Relaxed surfaces of AuInZn2O4 (R-3m)

Miller indices refer to the conventional cell with roughly a = 3.3 Å, c = 68.2 Å. A slab's termination, or an adsorbate's site, needn't be the most stable one. Unless it was free, the lattice is the bulk crystal's, which may come from another functional.

A (10-14) slab (8 Au, 8 In, 32 O and 16 Zn atoms), relaxed in r2SCAN:
64
Lattice="3.2757 0 0 0 23.0824 0 0 0 25.0876" pbc="T T F"
O 0 17.72 7.206
O 0 1.035 7.914
Zn 0 15.974 7.942
In 1.638 18.812 7.957
O 0 12.709 8.105
O 1.638 5.894 8.213
Zn 1.638 7.734 8.196
Au 0 22.126 8.317
Au 0 10.712 8.376
O 0 8.646 8.616
O 0 20.088 8.622
In 1.638 2.032 8.741
O 1.638 15.343 8.66
Zn 1.638 13.273 8.847
Zn 0 5.324 9.039
O 0 3.379 9.384
O 1.638 18.138 10.019
Zn 1.638 16.213 10.501
Zn 0 8.318 10.619
O 1.638 1.519 10.835
In 0 19.385 10.756
O 0 6.357 10.861
O 1.638 13.158 10.878
Au 1.638 11.1 11.155
Au 1.638 22.585 11.191
O 1.638 9.032 11.41
In 0 2.775 11.501
O 0 15.783 11.455
O 1.638 20.561 11.506
Zn 0 13.791 11.708
Zn 1.638 5.921 11.846
O 1.638 3.99 12.261
O 0 18.627 12.827
Zn 0 16.696 13.241
Zn 1.638 8.826 13.379
O 0 2.057 13.582
O 1.638 6.835 13.632
In 1.638 19.842 13.586
O 0 13.586 13.678
Au 0 0.032 13.896
Au 0 11.518 13.933
O 0 9.46 14.21
O 1.638 16.26 14.226
In 1.638 3.233 14.331
O 0 21.099 14.253
Zn 1.638 14.299 14.469
Zn 0 6.404 14.587
O 0 4.48 15.069
O 1.638 19.238 15.704
Zn 1.638 17.293 16.048
Zn 0 9.344 16.24
In 0 20.585 16.347
O 0 7.275 16.428
O 1.638 2.529 16.465
O 1.638 13.972 16.471
Au 1.638 11.905 16.711
Au 1.638 0.491 16.77
Zn 0 14.883 16.892
O 0 16.724 16.874
O 1.638 9.908 16.983
In 0 3.805 17.131
Zn 1.638 6.643 17.146
O 1.638 21.582 17.173
O 1.638 4.898 17.882

A (10-17) slab (8 Au, 8 In, 32 O and 16 Zn atoms), relaxed in r2SCAN with the first 25 atoms held:
64
Lattice="3.2757 0 0 -1.6379 23.7129 0 0 0 25.5839" pbc="T T F"
O 1.638 15.976 10.789
O 1.638 22.518 10.856
Zn 1.638 14.097 11.335
In 0 17.29 11.391
Au 1.638 20.545 11.43
In 1.638 0.088 11.468
Zn 0 3.281 11.525
O 1.638 18.573 12.003
O 0 1.402 12.071
O 1.638 11.072 12.214
O 0 13.769 12.415
Zn 0 6.295 12.618
Au 1.638 9.085 12.792
Zn 0 11.875 12.966
O 0 4.4 13.169
O 1.638 7.098 13.37
O 0 16.768 13.513
O 0 23.31 13.581
Zn 0 14.889 14.059
In 1.638 18.082 14.116
In 0 0.88 14.192
Zn 1.638 4.073 14.249
Au 0 21.337 14.154
O 0 19.364 14.727
O 1.638 2.194 14.795
Zn 0 4.575 7.567
O 1.638 5.51 7.83
O 0 2.762 7.867
O 0 15.314 8.01
O 0 21.732 8.02
Au 1.638 7.716 8.146
In 1.638 16.482 8.668
Au 0 19.801 8.657
In 1.638 22.819 8.742
Zn 1.638 2.365 8.785
Zn 0 13.634 8.857
O 0 17.802 9.199
O 1.638 0.479 9.293
O 0 10.353 9.595
O 1.638 13.026 9.613
Zn 1.638 5.502 9.92
Au 0 8.436 10.203
Zn 1.638 11.08 10.227
O 1.638 3.623 10.469
O 0 6.373 10.64
O 0 11.829 14.911
O 1.638 14.545 15.052
Zn 1.638 7.209 15.41
Au 0 9.831 15.416
Zn 1.638 12.641 15.717
O 1.638 5.171 15.93
O 0 7.895 16.009
O 1.638 17.665 16.282
O 0 0.379 16.382
Zn 0 4.586 16.706
Zn 1.638 15.726 16.8
In 0 19.007 16.847
In 1.638 1.706 16.921
Au 1.638 22.076 16.906
O 0 2.889 17.539
O 1.638 20.146 17.519
O 1.638 12.62 17.64
O 0 15.352 17.678
Zn 0 13.481 17.955

A (11-20) slab (14 Au, 14 In, 56 O and 28 Zn atoms), relaxed in r2SCAN:
112
Lattice="5.6738 0 0 1.8913 22.7703 0 0 0 24.1672" pbc="T T F"
O 5.785 2.035 7.102
O 3.575 4.112 7.131
O 3.99 18.658 7.131
O 1.78 20.735 7.102
Au 0 0 7.169
O 1.77 6.79 7.247
O 3.734 9.365 7.159
Au 3.783 11.385 7.219
O 3.831 13.405 7.159
O 5.795 15.98 7.247
In 1.842 3.062 7.258
In 5.723 19.708 7.258
Zn 2.049 8.641 7.416
Zn 5.516 14.129 7.416
Zn 3.425 5.96 7.522
Zn 4.14 16.81 7.522
In 4.7 3.062 8.701
Zn 4.667 8.795 8.732
Zn 2.898 13.976 8.732
In 2.865 19.709 8.701
O 2.821 2.024 8.839
O 0.863 4.209 8.793
Zn 0.799 6.187 8.814
O 4.6 6.767 8.815
O 0.882 9.314 8.824
Au 0.946 11.385 8.837
O 6.683 13.456 8.824
O 2.965 16.004 8.815
Zn 6.766 16.583 8.814
O 6.702 18.561 8.793
O 4.744 20.746 8.839
Au 2.837 0 8.869
Au 0 0 10.449
O 5.632 2.058 10.423
O 3.738 4.191 10.405
O 3.738 9.299 10.437
O 3.827 13.471 10.437
O 3.827 18.579 10.405
O 1.933 20.712 10.423
In 1.841 3.136 10.456
Zn 3.686 6.16 10.486
O 1.799 6.77 10.452
Zn 1.847 8.762 10.461
Au 3.783 11.385 10.452
Zn 5.718 14.008 10.461
O 5.766 16 10.452
Zn 3.879 16.611 10.486
In 5.724 19.635 10.456
Au 2.837 0 12.084
O 2.787 2.057 12.084
In 4.677 3.113 12.084
O 0.886 4.212 12.084
Zn 0.859 6.181 12.084
O 4.647 6.779 12.084
Zn 4.668 8.778 12.084
O 0.89 9.309 12.084
Au 0.946 11.385 12.084
O 6.675 13.461 12.084
Zn 2.897 13.992 12.084
O 2.918 15.991 12.084
Zn 6.706 16.589 12.084
O 6.679 18.559 12.084
In 2.888 19.657 12.084
O 4.778 20.713 12.084
Au 0 0 13.718
O 5.632 2.058 13.744
In 1.841 3.136 13.711
Zn 3.686 6.16 13.681
O 1.799 6.77 13.715
Zn 1.847 8.762 13.707
O 3.738 9.299 13.73
Au 3.783 11.385 13.716
O 3.827 13.471 13.73
Zn 5.718 14.008 13.707
O 5.766 16 13.715
Zn 3.879 16.611 13.681
In 5.724 19.635 13.711
O 1.933 20.712 13.744
O 3.738 4.191 13.762
O 3.827 18.579 13.762
Au 2.837 0 15.299
O 2.821 2.024 15.328
O 0.882 9.314 15.344
Au 0.946 11.385 15.331
O 6.683 13.456 15.344
O 4.744 20.746 15.328
O 0.863 4.209 15.374
Zn 0.799 6.187 15.353
O 4.6 6.767 15.353
Zn 4.667 8.795 15.435
Zn 2.898 13.976 15.435
O 2.965 16.004 15.353
Zn 6.766 16.583 15.353
O 6.702 18.561 15.374
In 4.7 3.062 15.466
In 2.865 19.709 15.466
Zn 3.425 5.96 16.645
Zn 4.14 16.81 16.645
Zn 2.049 8.641 16.751
Zn 5.516 14.129 16.751
In 1.842 3.062 16.91
O 1.77 6.79 16.92
Au 3.783 11.385 16.948
O 5.795 15.98 16.92
In 5.723 19.708 16.91
Au 0 0 16.999
O 3.575 4.112 17.037
O 3.734 9.365 17.008
O 3.831 13.405 17.008
O 3.99 18.658 17.037
O 5.785 2.035 17.065
O 1.78 20.735 17.065

A (11-23) slab (14 Au, 14 In, 56 O and 28 Zn atoms), relaxed in r2SCAN with the first 42 atoms held:
112
Lattice="5.6738 0 0 -0.9456 22.8292 0 0 0 25.6282" pbc="T T F"
O 3.783 3.963 10.739
Zn 3.783 5.915 10.88
O 1.891 6.529 10.924
Zn 1.891 8.497 11.065
O 3.783 9.057 11.106
Au 3.783 11.121 11.254
O 3.783 13.185 11.403
Zn 0 13.745 11.443
O 0 15.712 11.584
Zn 3.783 16.327 11.629
O 3.783 18.279 11.769
In 0 19.37 11.847
O 1.891 20.427 11.924
Au 1.891 22.477 12.071
O 2.837 1.697 12.218
In 4.728 2.755 12.294
O 0.946 3.845 12.373
Zn 0.946 5.797 12.513
O 4.728 6.412 12.558
Zn 4.728 8.38 12.699
O 0.946 8.939 12.739
Au 0.946 11.003 12.888
O 0.946 13.067 13.036
Zn 2.837 13.627 13.077
O 2.837 15.595 13.218
Zn 0.946 16.209 13.262
O 0.946 18.161 13.403
In 2.837 19.252 13.481
O 4.728 20.31 13.557
Au 4.728 22.359 13.705
O 0 1.579 13.852
In 1.891 2.637 13.928
O 3.783 3.728 14.007
Zn 3.783 5.68 14.147
O 1.891 6.294 14.191
Zn 1.891 8.262 14.333
O 3.783 8.822 14.373
Au 3.783 10.886 14.521
O 3.783 12.95 14.67
Zn 0 13.51 14.71
O 0 15.477 14.852
Zn 3.783 16.092 14.896
O 0.181 2.029 7.287
O 3.613 4.122 7.441
In 1.888 3.055 7.484
O 1.821 6.771 7.72
O 3.78 9.333 7.832
Zn 3.485 5.945 7.927
Zn 2.087 8.604 8.023
Au -0.721 22.663 7.956
Au 3.781 11.341 8.075
O 3.785 13.351 8.166
Zn -0.215 14.093 8.449
O 0.057 15.933 8.402
O 3.972 18.677 8.526
In -0.11 20.001 8.638
O 1.866 20.656 8.574
Zn 4.12 16.822 8.715
Au 1.972 22.643 8.71
In 4.76 2.968 8.899
O 2.914 1.851 8.956
O 0.933 4.087 9.133
Zn 0.879 6.059 9.259
O 4.679 6.641 9.271
Zn 4.709 8.669 9.369
O 0.927 9.176 9.479
Au 0.956 11.239 9.638
Zn 2.845 13.89 9.749
O 0.973 13.293 9.78
O 2.879 15.896 9.916
Zn 0.999 16.511 9.998
O 0.898 18.489 10.07
In 2.797 19.474 10.135
O 4.619 20.628 10.485
O 0.009 1.838 10.589
In 1.911 2.894 10.674
Au 4.654 22.634 10.657
O 3.75 18.061 15.088
In -0.024 19.096 15.122
O 1.873 20.195 15.186
Au 1.899 22.207 15.275
O 2.88 1.418 15.444
In 4.745 2.481 15.649
O 0.919 3.615 15.63
Zn 0.882 5.583 15.772
O 4.682 6.164 15.839
Zn 4.707 8.182 16.035
O 0.927 8.694 16.003
Au 0.947 10.756 16.14
O 0.963 12.805 16.29
Zn 2.846 13.359 16.413
O 2.895 15.351 16.506
Zn 1.028 15.983 16.518
O 0.969 17.92 16.624
O 4.692 20.18 16.774
In 2.79 19.134 16.934
Au -0.83 22.197 16.882
In 1.905 2.368 17.098
Zn 3.494 5.287 17.076
O 0.155 1.378 17.178
O 3.629 3.411 17.286
O 1.822 6.058 17.399
Zn 2.081 7.918 17.365
O 3.781 8.594 17.658
Au 3.789 10.614 17.708
Zn -0.218 13.415 17.734
Zn 4.094 16.124 17.823
O 3.794 12.613 17.904
O 0.059 15.228 18.024
O 3.975 17.92 18.323
In 0.028 18.972 18.311
O 1.715 19.934 18.543
